Relaxed structures: R-3m NaErS2(10-14) on Fd-3m Ge(110)

3 cells of NaErS2(10-14) on 4 of Ge(110), with [20-2-1] along [1-10]; the film is strained by +0.6% and −3.6% in the plane and +0.9% along its normal. The learned potential PET-MAD placed the film on the substrate, for up to three pairs of terminations. DFT then relaxed up to 6 Å on each side of the interface, with the rest of the substrate held and the rest of the film rigid, and the same atoms of each slab alone.

The interface (21 Er, 88 Ge, 8 H, 21 Na and 42 S atoms), relaxed in r2SCAN+rVV10:
180
Lattice="8.0016 0 0 0 11.316 0 0 0 56" pbc="T T F"
H 0.011 1.942 7.34
H 4.012 1.942 7.34
H 2.002 5.136 7.337
H 6.002 5.136 7.337
H 0.011 7.6 7.34
H 4.012 7.6 7.34
H 2.002 10.794 7.337
H 6.002 10.794 7.337
Ge 0.004 2.852 8.582
Ge 4.005 2.852 8.582
Ge 2.004 4.229 8.582
Ge 6.005 4.229 8.582
Ge 0.004 8.509 8.582
Ge 4.005 8.509 8.582
Ge 2.004 9.887 8.582
Ge 6.005 9.887 8.582
Ge 2.004 0.001 10.554
Ge 6.005 0.001 10.554
Ge 0.004 1.418 10.553
Ge 4.005 1.418 10.553
Ge 2.004 5.659 10.554
Ge 6.005 5.659 10.554
Ge 0.004 7.076 10.553
Ge 4.005 7.076 10.553
Ge 0.002 2.829 12.556
Ge 4.003 2.829 12.556
Ge 2.003 4.246 12.556
Ge 6.004 4.246 12.556
Ge 0.002 8.487 12.556
Ge 4.003 8.487 12.556
Ge 2.003 9.904 12.556
Ge 6.004 9.904 12.556
Ge 2 0 14.557
Ge 6.001 0 14.557
Ge 0 1.414 14.557
Ge 4.001 1.414 14.557
Ge 2 5.658 14.557
Ge 6.001 5.658 14.557
Ge 0 7.073 14.557
Ge 4.001 7.073 14.557
Ge 0 2.829 16.557
Ge 4.001 2.829 16.557
Ge 2 4.244 16.557
Ge 6.001 4.244 16.557
Ge 0 8.487 16.557
Ge 4.001 8.487 16.557
Ge 2 9.902 16.557
Ge 6.001 9.902 16.557
Ge 2 0 18.557
Ge 6.001 0 18.557
Ge 0 1.414 18.557
Ge 4.001 1.414 18.557
Ge 2 5.658 18.557
Ge 6.001 5.658 18.557
Ge 0 7.073 18.557
Ge 4.001 7.073 18.557
Ge 0 2.829 20.558
Ge 4.001 2.829 20.558
Ge 2 4.244 20.558
Ge 6.001 4.244 20.558
Ge 0 8.487 20.558
Ge 4.001 8.487 20.558
Ge 2 9.902 20.558
Ge 6.001 9.902 20.558
Ge 2 0 22.558
Ge 6.001 0 22.558
Ge 0 1.414 22.558
Ge 4.001 1.414 22.558
Ge 2 5.658 22.558
Ge 6.001 5.658 22.558
Ge 0 7.073 22.558
Ge 4.001 7.073 22.558
Ge 3.987 2.896 24.52
Ge 1.98 9.89 24.546
Ge 6 9.889 24.547
Ge 7.993 2.823 24.57
Ge 1.962 4.263 24.559
Ge 6.016 4.267 24.574
Ge 7.995 8.45 24.626
Ge 3.987 8.482 24.567
Ge 2.006 0.013 26.504
Ge 5.973 0.056 26.471
Ge 3.976 1.443 26.497
Ge 3.971 6.958 26.55
Ge 7.995 1.418 26.592
Ge 1.961 5.569 26.631
Ge 6.038 5.643 26.616
Ge 0.017 7.104 26.746
Ge 3.887 8.84 28.04
Ge 3.914 3.217 28.144
Ge 7.972 8.927 28.504
Ge 7.971 2.894 28.564
Ge 5.838 10.157 28.561
Ge 2.053 10.26 28.718
Ge 5.963 4.427 28.763
Ge 1.94 4.463 28.873
S 7.87 1.5 30.622
S 7.938 8.793 31.007
Na 2.065 6.923 31.336
Er 6.04 10.826 31.353
Er 6.094 3.347 31.53
Na 2.095 10.848 31.526
S 4.202 1.411 31.585
Na 2.037 3.256 31.621
Er 6.103 6.904 31.571
S 4.224 8.86 31.602
S 4.143 5.145 31.749
S 7.985 5.123 31.707
S 6.15 10.8 34.09
S 6.1 3.23 34.245
S 6.101 7.047 34.243
Er 4.212 1.363 34.3
Na 0.202 8.887 34.345
Er 4.197 8.912 34.292
Na 0.188 5.148 34.407
Er 4.188 5.139 34.368
S 2.275 10.805 34.411
Na 0.178 1.386 34.451
S 2.289 3.227 34.461
S 2.295 7.043 34.455
S 4.206 1.346 37.058
S 4.206 5.118 37.058
S 4.206 8.89 37.058
Er 2.278 3.261 37.155
Na 6.277 3.263 37.155
Er 2.278 7.033 37.155
Na 6.277 7.035 37.155
Er 2.278 10.805 37.155
Na 6.277 10.807 37.155
S 0.347 1.409 37.253
S 0.347 5.181 37.253
S 0.347 8.953 37.253
S 2.269 3.232 39.871
S 2.269 7.004 39.871
S 2.269 10.776 39.871
Er 0.341 1.375 39.969
Na 4.339 1.377 39.968
Er 0.341 5.147 39.969
Na 4.339 5.149 39.968
Er 0.341 8.919 39.969
Na 4.339 8.921 39.968
S 6.411 3.295 40.067
S 6.411 7.067 40.067
S 6.411 10.839 40.067
S 0.331 1.346 42.684
S 0.331 5.118 42.684
S 0.331 8.89 42.684
Na 2.402 3.263 42.782
Er 6.405 3.261 42.782
Na 2.402 7.035 42.782
Er 6.405 7.033 42.782
Na 2.402 10.807 42.782
Er 6.405 10.805 42.782
S 4.473 1.409 42.88
S 4.473 5.181 42.88
S 4.473 8.953 42.88
S 6.377 3.273 45.539
S 6.377 7.045 45.539
S 6.377 10.817 45.539
Er 4.466 1.386 45.646
Er 4.466 5.158 45.646
Er 4.466 8.93 45.646
Na 0.428 1.385 45.65
S 2.511 3.272 45.657
Na 0.428 5.157 45.65
S 2.511 7.044 45.657
Na 0.428 8.929 45.65
S 2.511 10.816 45.657
Er 2.38 3.271 48.313
Er 2.38 7.043 48.313
Er 2.38 10.815 48.313
S 4.341 1.384 48.389
S 4.341 5.156 48.389
S 4.341 8.928 48.389
Na 6.503 3.272 48.471
Na 6.503 7.043 48.471
Na 6.503 10.816 48.471
S 0.569 1.384 48.619
S 0.569 5.156 48.619
S 0.569 8.928 48.619

The strained slab of R-3m NaErS2(10-14) alone (21 Er, 21 Na and 42 S atoms), relaxed in r2SCAN+rVV10:
84
Lattice="8.0016 0 0 0 11.316 0 0 0 30.72" pbc="T T F"
S 7.949 1.38 6.773
S 7.948 5.152 6.772
S 7.948 8.924 6.772
Na 2.047 3.267 6.882
Na 2.047 7.039 6.881
Na 2.047 10.81 6.881
S 4.236 1.38 6.999
S 4.236 5.152 6.999
S 4.236 8.924 6.999
Er 6.167 3.266 7.097
Er 6.167 7.038 7.096
Er 6.167 10.81 7.097
Na 0.152 1.382 9.698
Er 4.112 1.38 9.719
S 6.042 3.266 9.705
Na 0.152 5.154 9.698
Er 4.112 5.152 9.719
S 6.042 7.038 9.705
Na 0.152 8.926 9.697
Er 4.112 8.924 9.719
S 6.042 10.81 9.705
S 2.229 3.267 9.824
S 2.229 7.039 9.824
S 2.229 10.811 9.824
S 4.125 1.36 12.451
Er 2.197 3.275 12.548
Na 6.196 3.277 12.548
S 4.125 5.132 12.451
Er 2.197 7.047 12.548
Na 6.196 7.049 12.548
S 4.125 8.904 12.451
Er 2.197 10.819 12.548
Na 6.196 10.821 12.548
S 0.266 1.422 12.646
S 0.266 5.194 12.646
S 0.266 8.966 12.646
S 2.188 3.246 15.264
S 2.188 7.018 15.264
S 2.188 10.79 15.264
Er 0.26 1.389 15.362
Na 4.259 1.391 15.361
Er 0.26 5.161 15.362
Na 4.259 5.163 15.361
Er 0.26 8.933 15.362
Na 4.259 8.935 15.361
S 6.33 3.308 15.46
S 6.33 7.08 15.46
S 6.33 10.852 15.46
S 0.251 1.36 18.078
S 0.251 5.132 18.078
S 0.251 8.904 18.078
Na 2.321 3.277 18.174
Er 6.324 3.275 18.175
Na 2.321 7.049 18.174
Er 6.324 7.047 18.175
Na 2.321 10.821 18.174
Er 6.324 10.819 18.175
S 4.393 1.422 18.273
S 4.393 5.194 18.273
S 4.393 8.966 18.273
S 6.296 3.287 20.932
S 6.296 7.059 20.932
S 6.296 10.831 20.932
Na 0.347 1.399 21.043
Er 4.385 1.399 21.039
S 2.43 3.286 21.05
Na 0.347 5.171 21.043
Er 4.385 5.171 21.039
S 2.43 7.058 21.05
Na 0.347 8.943 21.043
Er 4.385 8.943 21.039
S 2.43 10.83 21.05
Er 2.3 3.284 23.706
Er 2.3 7.056 23.706
Er 2.3 10.828 23.706
S 4.26 1.398 23.782
S 4.26 5.17 23.782
S 4.26 8.942 23.782
Na 6.422 3.285 23.864
Na 6.422 7.057 23.864
Na 6.422 10.829 23.864
S 0.488 1.398 24.012
S 0.488 5.17 24.012
S 0.488 8.942 24.012
